Relaxed structures from a DFT study of these cases:
- an O vacancy with 2 N in place of 2 O beside it near the interface of amorphous Al2O3 on amorphous InGaZnO4
- an O vacancy near the interface of amorphous Al2O3 on amorphous InGaZnO4

They can include metastable forms and reference structures, such as a clean host or a free molecule. Learned potentials proposed many of the starting structures, and made any amorphous part.

A periodic cell (Al52Ga20In20N2O155Zn20, charge +2), relaxed in HSE06:
269
Lattice="11 0 0 0 11 0 0 0 25.6374" pbc="T T T"
O 7.582 9.488 0.226
O 0.228 9.89 0.217
Ga 8.273 3.802 0.369
In 2.557 3.962 0.537
O 5.692 7.198 0.635
Zn 6.925 0.218 0.734
Zn 3.487 0.543 0.674
In 3.579 7.555 0.973
O 1.408 7.698 1.032
In 9.397 9.059 1.04
Ga 5.656 5.319 1.13
O 8.999 5.345 1.119
In 10.963 6.128 1.102
O 5.822 3.185 1.207
O 3.809 5.432 1.276
O 9.057 2.685 1.611
Zn 10.97 2.891 1.573
O 3.32 9.798 1.572
O 0.35 0.961 1.692
O 3.03 2.194 1.656
Zn 1.441 9.613 1.795
O 0.936 4.469 2.142
O 5.804 0.274 2.381
O 9.673 7.543 2.503
O 8.776 10.568 2.472
Ga 5.796 2.098 2.616
O 6.367 5.558 2.885
Zn 8.459 5.833 2.967
O 4.287 7.707 3.036
Ga 10.35 0.286 3.066
Ga 2.833 2.014 3.459
Zn 8.856 2.852 3.529
O 0.412 9.726 3.467
In 4.248 9.869 3.47
O 1.06 6.7 3.674
O 7.159 2.066 3.853
O 4.587 2.667 3.922
Ga 10.756 7.978 3.933
Zn 4.995 4.672 4.019
Ga 1.357 4.864 3.959
In 7.35 10.903 4.139
O 2.902 0.35 4.175
Zn 2.877 7.114 4.214
O 1.605 3.013 4.335
O 9.332 4.544 4.264
In 5.988 7.33 4.282
O 5.996 9.381 4.445
O 10.111 1.446 4.472
O 3.215 5.184 4.595
O 7.889 6.893 4.962
Zn 1.585 10.166 5.046
O 2.948 8.811 5.119
Ga 5.718 2.424 5.53
O 8.727 10.077 5.49
O 6.18 4.227 5.561
Zn 0.151 2.966 5.674
O 10.618 8.136 5.722
O 0.884 4.932 5.908
In 8.261 5.006 5.941
O 6.556 0.884 5.962
O 5.074 6.846 6.152
In 2.807 4.115 6.447
In 9.756 0.55 6.459
In 8.622 8.232 6.511
O 4.165 2.417 6.646
Zn 0.289 6.577 6.698
O 0.79 10.744 6.738
In 3.862 8.312 6.92
O 9.767 2.608 7.04
Zn 2.789 0.963 7.081
O 1.538 2.553 7.181
O 9.396 6.343 7.327
O 4.158 10.406 7.292
Zn 5.697 5.413 7.39
O 1.709 7.731 7.618
In 6.384 10.843 7.697
O 7.475 4.454 7.794
O 7.083 8.84 7.813
Ga 0.793 9.336 7.947
O 8.454 0.444 8.143
O 4.028 4.571 8.127
In 8.11 2.567 8.513
Ga 4.422 2.706 8.604
O 6.103 1.913 8.701
In 0.274 3.016 8.791
O 10.141 9.106 8.773
Zn 8.671 5.53 8.965
O 4.215 8.334 9.021
O 3.336 1.16 9.1
Ga 3.895 10.231 9.186
O 5.953 6.111 9.347
O 1.984 9.774 9.366
O 10.953 1.147 9.648
O 9.483 3.806 9.626
Zn 2.199 7.653 9.579
In 6.304 8.169 9.624
O 5.698 10.412 9.816
O 1.693 3.911 10.002
In 9.378 10.901 9.976
Zn 1.676 0.532 10.115
Ga 4.515 5.281 10.146
O 8.313 7.027 10.238
Ga 9.948 7.923 10.258
O 4.474 3.422 10.406
O 0.449 6.938 10.402
Zn 6.159 1.281 10.614
O 8.113 1.488 10.594
O 3.15 6.449 10.728
Ga 2.834 3.02 11.233
O 9.654 9.381 11.416
Zn 7.24 5.914 11.548
In 1.176 5.345 11.563
O 2.222 1.375 11.718
In 9.287 2.803 11.672
O 5.329 5.852 11.939
Ga 4.244 7.503 11.934
O 5.935 8.462 11.933
O 3.447 9.362 11.871
O 0.049 3.597 12.227
O 5.259 1.311 12.312
O 8.127 4.447 12.323
Zn 4.973 10.421 12.427
O 2.768 4.246 12.577
O 10.152 1.017 12.809
Ga 0.981 1.206 13.043
Ga 9.895 9.102 13.224
Zn 4.318 4.925 13.394
O 0.59 8.301 13.429
Ga 2.355 9.071 13.35
O 3.296 7.317 13.481
O 8.377 7.837 13.5
O 0.492 5.644 13.571
Ga 6.632 8.541 13.698
Ga 5.931 2.06 13.822
O 7.772 2.194 13.788
O 1.595 10.709 13.922
Al 0.223 3.955 13.985
Al 7.883 4.018 14.012
O 6.327 10.309 14.082
O 5.92 3.914 14.219
O 1.108 2.447 14.335
Al 0.683 6.975 14.629
O 9.571 3.734 14.741
In 9.311 1.07 14.774
O 9.589 9.99 14.784
O 7.615 5.522 14.967
Al 8.552 6.981 15.069
O 5.706 7.71 15.091
O 3.168 9.177 15.152
O 4.189 5.613 15.331
Al 3.755 7.434 15.284
O 5.279 1.417 15.473
O 10.221 7.245 15.588
Al 1.966 10.367 15.641
Al 5.909 5.193 15.688
O 2.03 6.704 15.686
Al 6.278 10.955 15.745
O 3.084 3.329 15.932
O 0.733 4.239 15.944
Al 1.503 2.414 16.082
Al 2.5 5.005 16.083
O 8.127 8.301 16.198
O 7.829 0.659 16.263
Al 9.857 8.952 16.28
O 2.321 0.878 16.399
O 0.569 9.536 16.389
O 10.636 1.825 16.463
Al 10.083 3.541 16.467
Al 4.489 2.571 16.601
Al 6.506 8.022 16.834
O 5.615 9.743 16.86
O 5.56 3.919 17.013
O 8.319 3.298 17.051
O 6.444 6.241 17.102
O 3.936 7.598 17.291
Al 7.944 1.647 17.779
Al 4.202 9.245 17.763
O 2.395 5.193 17.871
O 2.709 10.031 17.876
O 1.577 2.49 18.088
Al 0.984 9.45 18.098
O 4.174 1.762 18.158
Al 6.417 4.901 18.247
Al 2.553 0.883 18.298
O 10.5 3.668 18.264
Al 2.727 6.833 18.348
O 10.052 9.03 18.388
O 6.58 0.783 18.528
N 7.896 3.737 18.46
O 1.217 7.744 18.549
Al 10.915 1.776 18.553
O 6.905 8.477 18.577
O 9.298 0.984 18.706
O 0.712 0.086 18.774
Al 1.254 4.188 18.804
O 8.941 6.491 19.026
Al 10.59 7.265 19.236
Al 9.375 4.687 19.26
Al 6.428 10.123 19.367
Al 5.301 1.602 19.478
O 4.72 9.256 19.513
Al 9.502 10.407 19.521
O 0.18 5.525 19.598
Al 7.437 7.177 19.664
N 6.125 5.851 19.855
O 3.514 6.661 19.947
O 2.866 0.6 20.136
O 7.939 10.176 20.32
O 0.405 1.927 20.36
O 2.114 4.045 20.384
Al 5.011 7.587 20.512
Al 1.079 0.15 20.646
O 5.967 2.838 20.574
O 5.51 0.314 20.69
O 1.945 9.433 20.844
O 9.355 4.511 20.969
O 10.608 7.526 20.977
Al 3.681 10.141 20.994
O 10.421 10.387 20.989
Al 5.902 4.557 21.132
Al 2.869 5.475 21.099
O 6.781 8.054 21.162
Al 1.308 2.889 21.478
Al 10.824 5.662 21.553
Al 1.122 8.13 21.7
O 4.179 8.466 21.828
Al 6.543 1.543 21.88
O 4.243 4.588 21.854
O 1.617 6.397 21.927
Al 7.597 9.488 21.933
O 8.148 2.275 22.361
O 0.977 0.418 22.456
O 0.384 3.992 22.496
Al 8.683 4.16 22.521
O 7.013 4.808 22.506
O 2.61 2.412 22.621
Al 10.507 10.297 22.802
O 3.824 10.864 22.75
O 6.816 10.899 22.801
O 9.001 9.088 22.916
Al 4.056 3.282 23.044
O 9.68 5.902 22.984
O 5.507 2.265 23.161
O 0.571 8.853 23.243
Al 2.424 0.761 23.288
Al 4.163 7.993 23.524
O 4.958 6.477 23.606
Al 9.258 7.456 23.696
Al 5.29 10.805 23.749
Al 6.497 5.814 23.864
Al 8.724 1.767 23.955
O 9.972 0.53 24.15
O 9.289 3.557 24.221
Al 0.109 3.929 24.234
O 7.567 7.188 24.211
O 5.352 9.124 24.276
O 2.781 8.108 24.599
O 4.065 3.437 24.776
O 2.097 0.476 24.948
Al 0.997 8.399 24.954
Al 5.677 2.556 25.096
O 7.466 1.919 25.193
O 6.691 4.662 25.22
O 1.006 5.107 25.154
O 10.243 7.629 25.178
Al 6.559 8.252 25.213
O 5.172 0.751 25.26
O 0.527 2.551 25.262
Al 0.405 0.726 25.482

A periodic cell (Al52Ga20In20N2O155Zn20, charge +1, net moment 1 μB), relaxed in HSE06:
269
Lattice="11 0 0 0 11 0 0 0 25.6374" pbc="T T T"
O 7.642 9.433 0.207
Ga 8.342 3.777 0.338
O 0.257 9.856 0.293
In 2.652 3.928 0.474
O 5.721 7.167 0.575
Zn 3.585 0.483 0.723
Zn 6.962 0.156 0.751
Ga 5.725 5.288 1.128
O 9.069 5.34 1.053
In 0.029 6.089 1.054
In 3.618 7.505 1.078
O 1.421 7.67 1.078
In 9.441 9.03 1.085
O 5.876 3.145 1.204
O 3.875 5.385 1.276
O 3.079 2.18 1.606
O 9.126 2.697 1.606
Zn 0.036 2.874 1.588
O 3.369 9.718 1.575
O 0.391 0.952 1.73
Zn 1.502 9.585 1.86
O 1.005 4.459 2.091
O 5.74 0.24 2.288
O 9.722 7.492 2.498
O 8.83 10.528 2.524
Ga 5.849 2.036 2.604
O 6.451 5.546 2.867
Zn 8.518 5.775 2.929
Ga 10.405 0.271 3.121
O 4.396 7.671 3.075
Ga 2.89 1.997 3.417
Zn 8.888 2.805 3.538
O 0.441 9.691 3.486
In 4.351 9.851 3.463
O 1.175 6.698 3.647
O 7.224 1.945 3.809
O 4.643 2.628 3.894
Ga 1.422 4.854 3.906
Ga 10.824 7.913 3.933
Zn 5.078 4.644 4.012
O 2.933 0.303 4.053
O 9.325 4.516 4.248
O 1.651 2.986 4.287
Zn 2.985 7.085 4.292
In 6.102 7.331 4.332
In 7.513 10.883 4.293
O 6.122 9.387 4.405
O 10.133 1.427 4.515
O 3.272 5.138 4.531
Zn 1.669 10.139 5.012
O 7.966 6.906 5.057
O 3.058 8.815 5.12
O 6.225 4.149 5.54
Ga 5.699 2.365 5.558
Zn 0.124 2.924 5.613
O 10.703 8.062 5.711
O 8.859 10.104 5.681
O 0.882 4.891 5.811
O 6.606 0.87 6.011
In 8.301 4.994 5.966
O 5.077 6.812 6.116
In 2.792 4.025 6.335
O 4.104 2.301 6.564
Zn 0.343 6.506 6.705
In 8.77 8.228 6.676
O 0.93 10.715 6.718
In 9.871 0.529 6.752
O 9.719 2.629 7.046
In 3.939 8.296 6.958
Zn 2.725 0.908 7.113
O 1.481 2.546 7.142
O 4.183 10.382 7.332
Zn 5.65 5.385 7.393
O 9.469 6.246 7.367
O 1.823 7.649 7.587
O 7.449 4.468 7.801
O 7.065 8.811 7.825
In 6.414 10.831 7.764
Ga 0.883 9.253 7.878
O 3.973 4.497 7.976
O 8.446 0.443 8.343
In 8.056 2.594 8.524
Ga 4.362 2.729 8.539
O 10.174 8.893 8.45
O 6.035 1.94 8.624
In 0.244 3.057 8.754
Zn 8.585 5.54 9.015
O 3.303 1.188 9.097
O 4.225 8.325 9.072
Ga 3.879 10.213 9.219
O 10.965 1.047 9.285
O 5.912 6.114 9.274
O 1.971 9.749 9.347
Zn 2.238 7.549 9.565
O 9.485 3.841 9.652
In 6.317 8.145 9.655
O 5.663 10.455 9.848
Zn 1.631 0.537 10.058
O 1.589 3.933 10.052
Ga 9.987 7.945 10.058
O 8.325 7.086 10.208
In 9.38 0.224 10.325
O 4.461 3.466 10.379
Ga 4.692 5.324 10.359
O 0.461 6.926 10.393
Zn 6.024 1.374 10.549
O 7.941 1.757 10.601
O 3.196 6.417 10.779
Ga 2.817 3.061 11.191
O 9.743 9.395 11.211
In 1.111 5.329 11.643
O 2.121 1.443 11.663
In 9.17 3.018 11.693
O 3.373 9.429 11.835
O 5.86 8.532 11.929
O 5.418 5.97 12.031
Zn 7.565 6.39 12.001
Ga 4.193 7.571 11.952
O 10.056 0.997 12.266
O 5.214 1.315 12.275
O 0.011 3.523 12.412
O 8.188 4.659 12.446
Zn 4.983 10.413 12.361
O 2.741 4.234 12.591
Ga 0.774 1.332 12.89
Ga 9.767 9.046 13.025
O 8.262 7.912 13.175
Ga 2.223 9.165 13.276
Zn 4.313 4.925 13.363
O 0.48 8.333 13.406
O 3.173 7.416 13.453
O 0.313 5.647 13.576
Ga 5.971 2.099 13.711
O 7.836 2.266 13.734
Ga 6.63 8.531 13.733
O 1.417 10.803 13.806
O 5.887 3.93 14.061
Al 7.769 4.156 14.079
O 6.264 10.296 14.07
Al 10.957 4.004 14.184
O 0.41 2.186 14.491
O 9.495 10.127 14.508
Al 0.541 6.999 14.599
In 9.351 1.254 14.851
O 9.33 3.834 15.021
O 7.481 5.694 14.959
O 5.598 7.713 15.085
O 2.952 9.268 15.127
Al 3.568 7.531 15.243
O 4.053 5.705 15.283
O 5.329 1.506 15.377
Al 1.737 10.478 15.54
Al 5.79 5.587 15.648
O 10.106 7.32 15.55
Al 6.219 0 15.685
O 1.903 6.768 15.663
O 3.021 3.362 15.846
O 0.739 4.275 15.85
Al 9.733 9.04 15.899
Al 2.406 5.05 16.038
Al 1.296 2.534 16.137
Al 8.556 6.563 16.14
O 7.834 0.529 16.244
O 2.075 0.966 16.339
O 8.102 8.379 16.316
Al 4.575 2.778 16.424
O 0.336 9.698 16.43
O 10.369 2.036 16.755
O 5.683 4.121 16.774
Al 6.405 8.165 16.828
O 5.513 9.797 16.796
Al 9.559 3.726 16.89
O 6.466 6.42 17.098
O 3.874 7.698 17.256
N 8.879 5.385 17.494
O 7.925 3.062 17.606
Al 4.109 9.349 17.739
Al 7.894 1.347 17.819
Al 7.075 4.734 17.781
O 2.655 10.184 17.837
O 4.253 1.893 17.91
O 2.295 5.279 17.871
O 1.554 2.611 18.077
Al 0.922 9.587 18.135
Al 2.572 1.061 18.154
Al 2.754 6.884 18.347
O 6.466 0.607 18.571
Al 10.837 1.87 18.623
O 10.473 3.708 18.589
O 6.698 8.488 18.637
O 1.344 7.885 18.678
O 10.236 9.129 18.795
O 0.792 0.253 18.868
O 9.245 0.914 18.873
Al 1.224 4.24 18.864
Al 9.463 5.134 19.281
Al 5.09 1.522 19.448
N 6.632 5.458 19.55
Al 6.371 10.082 19.491
Al 10.735 7.564 19.583
O 4.546 9.369 19.578
Al 7.343 7.215 19.689
Al 9.45 10.397 19.717
O 9.038 6.944 19.753
O 3.326 0.995 19.929
O 0.161 5.665 19.857
O 3.781 6.637 19.89
O 0.472 2.031 20.427
O 2.193 4.13 20.395
O 7.897 10.002 20.417
O 6.11 2.608 20.491
O 8.603 4.3 20.589
Al 0.916 0.3 20.734
Al 4.736 7.926 20.658
O 5.552 0.2 20.796
O 2.065 9.875 20.881
Al 3.742 10.585 20.944
Al 6.374 4.306 20.964
Al 3.194 5.415 21.082
O 6.47 8.029 21.2
O 10.352 10.548 21.168
O 0.209 7.741 21.26
Al 1.399 2.986 21.507
O 4.575 4.469 21.668
Al 0.293 5.932 21.715
Al 6.663 1.447 21.842
Al 1.754 8.369 21.886
O 3.704 8.384 22.002
Al 7.58 9.387 22.04
O 2.039 6.347 22.054
O 8.269 2.172 22.324
Al 8.825 4.16 22.337
O 0.334 4.056 22.433
O 0.985 0.624 22.531
O 7.116 4.717 22.548
O 2.699 2.524 22.649
O 9.739 5.92 22.7
O 3.85 10.978 22.76
O 9.073 8.996 22.901
Al 10.593 10.299 22.91
O 6.897 10.834 22.858
Al 4.262 3.282 22.958
O 5.625 2.167 23.135
O 0.879 9.063 23.347
Al 2.453 0.868 23.366
O 4.999 6.388 23.548
Al 9.309 7.373 23.634
Al 4.173 7.869 23.643
Al 5.333 10.812 23.734
Al 6.54 5.731 23.837
Al 8.798 1.758 23.944
O 7.612 7.132 24.146
O 10.004 0.48 24.237
O 9.358 3.564 24.155
Al 0.16 3.864 24.213
O 5.411 9.072 24.173
O 4.201 3.443 24.706
O 2.845 8.015 24.729
O 2.156 0.451 25.004
Al 1.069 8.406 25.018
Al 5.761 2.518 25.094
O 1.077 5.058 25.086
O 10.35 7.575 25.066
O 7.545 1.916 25.189
O 0.577 2.505 25.244
O 6.758 4.647 25.236
Al 6.616 8.21 25.171
O 5.236 0.716 25.253
Al 0.453 0.69 25.539

A periodic cell (Al52Ga20In20N2O155Zn20), relaxed in HSE06:
269
Lattice="11 0 0 0 11 0 0 0 25.6374" pbc="T T T"
Ga 8.292 3.76 0.329
O 7.579 9.441 0.26
O 0.259 9.899 0.282
In 2.589 3.934 0.507
O 5.676 7.154 0.598
Zn 6.886 0.201 0.651
Zn 3.584 0.514 0.714
Ga 5.69 5.284 1.102
O 8.995 5.332 1.065
In 10.968 6.117 1.137
In 3.575 7.5 1.092
O 1.389 7.694 1.121
In 9.412 9.064 1.111
O 5.88 3.199 1.19
O 3.839 5.379 1.306
O 3.075 2.199 1.629
O 9.07 2.686 1.619
Zn 10.977 2.883 1.624
O 3.356 9.742 1.568
O 0.387 0.966 1.753
Zn 1.488 9.621 1.848
O 5.679 0.285 2.211
O 0.93 4.462 2.168
O 9.699 7.495 2.539
Ga 5.834 2.061 2.578
O 8.855 10.516 2.586
O 6.419 5.56 2.865
Zn 8.474 5.765 2.936
O 4.382 7.693 3.079
Ga 10.426 0.279 3.15
Ga 2.896 2.001 3.431
In 4.365 9.872 3.429
Zn 8.861 2.802 3.548
O 0.458 9.697 3.507
O 1.166 6.707 3.686
O 7.189 1.937 3.811
O 4.646 2.647 3.891
Ga 1.403 4.859 3.946
Zn 5.063 4.66 4.017
Ga 10.819 7.928 3.953
O 2.957 0.31 4.075
O 1.684 2.985 4.341
O 9.295 4.514 4.255
Zn 2.98 7.098 4.299
In 6.1 7.347 4.317
In 7.553 10.89 4.326
O 6.146 9.408 4.355
O 10.124 1.445 4.527
O 3.261 5.153 4.554
Zn 1.696 10.134 5.016
O 7.956 6.917 5.073
O 3.08 8.817 5.139
Ga 5.72 2.359 5.536
O 6.223 4.153 5.543
Zn 0.123 2.897 5.63
O 10.71 8.064 5.736
O 8.884 10.112 5.726
O 0.864 4.87 5.837
O 6.631 0.872 6.026
In 8.292 5.003 5.973
O 5.098 6.811 6.111
In 2.794 3.992 6.327
O 4.126 2.28 6.557
Zn 0.345 6.497 6.715
In 8.777 8.223 6.69
O 0.96 10.697 6.728
In 9.911 0.506 6.829
In 3.956 8.281 6.964
Zn 2.752 0.887 7.111
O 9.733 2.605 7.074
O 1.493 2.522 7.157
O 4.212 10.365 7.343
Zn 5.653 5.367 7.381
O 9.47 6.241 7.377
O 1.837 7.624 7.595
O 7.461 4.448 7.806
O 7.071 8.799 7.828
In 6.423 10.82 7.77
Ga 0.903 9.228 7.879
O 3.981 4.476 7.964
O 8.446 0.418 8.375
In 8.073 2.58 8.539
Ga 4.378 2.713 8.53
O 10.193 8.885 8.463
O 6.052 1.925 8.624
In 0.261 3.05 8.768
Zn 8.595 5.521 9.023
O 3.323 1.17 9.09
O 4.24 8.305 9.073
O 10.973 1.017 9.244
Ga 3.893 10.191 9.23
O 5.927 6.097 9.259
O 1.987 9.736 9.347
Zn 2.26 7.532 9.573
O 9.502 3.828 9.663
In 6.336 8.123 9.657
O 5.678 10.431 9.855
Zn 1.643 0.536 10.04
O 1.616 3.926 10.053
Ga 10.007 7.929 10.068
O 8.343 7.071 10.211
In 9.403 0.207 10.336
O 4.486 3.448 10.369
Ga 4.721 5.303 10.359
O 0.483 6.913 10.399
Zn 6.046 1.358 10.537
O 7.962 1.746 10.614
O 3.224 6.395 10.775
Ga 2.846 3.06 11.197
O 9.769 9.375 11.224
O 2.147 1.438 11.641
In 9.198 2.993 11.719
In 1.137 5.318 11.657
O 3.398 9.392 11.805
Ga 4.228 7.538 11.949
O 5.898 8.503 11.923
O 5.46 5.95 12.017
Zn 7.589 6.364 12.007
O 10.119 0.983 12.23
O 5.229 1.27 12.247
Zn 5.012 10.374 12.322
O 0.04 3.534 12.404
O 8.237 4.649 12.463
O 2.794 4.243 12.589
Ga 0.823 1.309 12.893
Ga 9.813 9.023 13.039
O 8.307 7.887 13.177
Ga 2.265 9.145 13.268
Zn 4.389 4.888 13.392
O 0.523 8.312 13.414
O 3.229 7.399 13.455
O 0.327 5.646 13.584
Ga 6.029 2.044 13.662
O 7.9 2.209 13.723
Ga 6.681 8.52 13.721
O 1.475 10.793 13.796
O 5.943 3.851 13.962
O 6.295 10.283 14.033
Al 7.775 4.139 14.085
Al 10.981 3.998 14.188
O 0.458 2.194 14.467
O 9.544 10.098 14.518
Al 0.579 6.984 14.619
In 9.387 1.21 14.885
O 7.473 5.704 14.947
O 9.348 3.801 15.014
O 5.677 7.723 15.111
O 3.028 9.273 15.077
O 5.378 1.509 15.346
O 4.147 5.729 15.282
Al 3.617 7.546 15.252
Al 1.841 10.488 15.54
O 1.964 6.764 15.646
O 10.156 7.295 15.596
Al 6.227 10.997 15.644
O 3.095 3.366 15.774
O 0.81 4.28 15.836
Al 5.858 5.718 15.762
Al 9.806 9.035 15.94
Al 2.501 5.049 16.004
Al 1.351 2.544 16.101
Al 8.585 6.522 16.131
O 7.846 0.42 16.247
O 2.152 1.004 16.29
O 8.172 8.385 16.336
Al 4.633 2.789 16.389
O 0.424 9.71 16.384
O 10.403 1.971 16.711
O 5.752 4.152 16.716
Al 6.459 8.3 16.809
O 5.506 9.832 16.751
Al 9.522 3.598 16.887
O 6.595 6.564 17.184
O 3.933 7.716 17.235
N 8.786 5.225 17.409
O 7.918 2.84 17.6
O 2.726 10.233 17.733
O 2.502 5.247 17.803
Al 4.163 9.357 17.784
Al 7.882 1.139 17.864
O 4.327 1.922 17.893
Al 7.098 4.41 17.87
O 1.57 2.63 18.032
Al 2.623 1.09 18.123
Al 1.002 9.635 18.096
Al 2.792 6.888 18.317
Al 10.864 1.829 18.632
O 10.417 3.607 18.571
O 1.476 8.002 18.64
O 6.461 0.457 18.658
Al 1.209 4.319 18.69
O 6.65 8.484 18.668
O 10.281 9.148 18.672
O 0.87 0.267 18.849
O 9.294 0.816 18.857
Al 7.338 6.839 18.926
O 0.265 5.82 19.105
Al 9.568 5.186 19.163
Al 5.117 1.46 19.45
O 9.018 6.96 19.4
Al 10.766 7.53 19.358
N 6.746 5.216 19.491
O 4.483 9.374 19.611
Al 6.355 9.942 19.724
Al 9.458 10.297 19.716
O 3.348 0.97 19.88
O 3.73 6.658 19.909
O 2.013 4.194 20.336
O 0.449 1.968 20.457
O 6.052 2.624 20.493
O 7.94 10.052 20.504
Al 0.906 0.253 20.747
Al 4.676 7.943 20.727
O 5.527 0.225 20.877
Al 6.116 4.37 20.903
O 9.689 4.751 20.916
O 2.032 9.834 20.882
Al 3.706 10.576 20.939
Al 3.025 5.457 21.044
O 0.066 7.583 21.1
O 10.38 10.442 21.155
O 6.219 8.47 21.384
Al 1.33 3.018 21.482
O 4.42 4.515 21.66
Al 0.029 5.818 21.758
Al 1.614 8.246 21.821
Al 6.62 1.522 21.862
O 1.841 6.306 22.027
O 3.542 8.287 22.033
Al 7.535 9.464 22.113
O 8.259 2.285 22.284
Al 8.86 4.221 22.389
O 7.147 4.806 22.366
O 0.954 0.521 22.569
O 2.676 2.464 22.554
O 0.437 4.023 22.595
O 3.82 10.953 22.763
Al 10.563 10.267 22.921
Al 4.154 3.317 22.956
O 9.025 9.046 22.995
O 6.91 10.963 22.951
O 5.612 2.335 23.125
O 9.783 5.939 23.079
O 0.756 8.913 23.323
Al 2.426 0.856 23.35
O 4.995 6.408 23.529
Al 4.122 7.872 23.643
Al 6.548 5.746 23.743
Al 5.299 10.8 23.73
Al 9.27 7.447 23.777
Al 8.759 1.771 23.909
O 9.979 0.516 24.236
O 9.327 3.556 24.194
O 7.559 7.156 24.182
O 5.348 9.089 24.224
Al 0.121 3.929 24.302
O 4.094 3.462 24.706
O 2.81 8.007 24.764
O 2.143 0.506 25.007
Al 5.732 2.612 25.038
Al 1.033 8.4 25.041
O 6.693 4.609 25.129
O 5.19 0.788 25.195
O 7.509 1.937 25.17
O 1.028 5.116 25.201
O 10.26 7.66 25.234
Al 6.557 8.214 25.203
O 0.566 2.557 25.317
Al 0.439 0.728 25.54
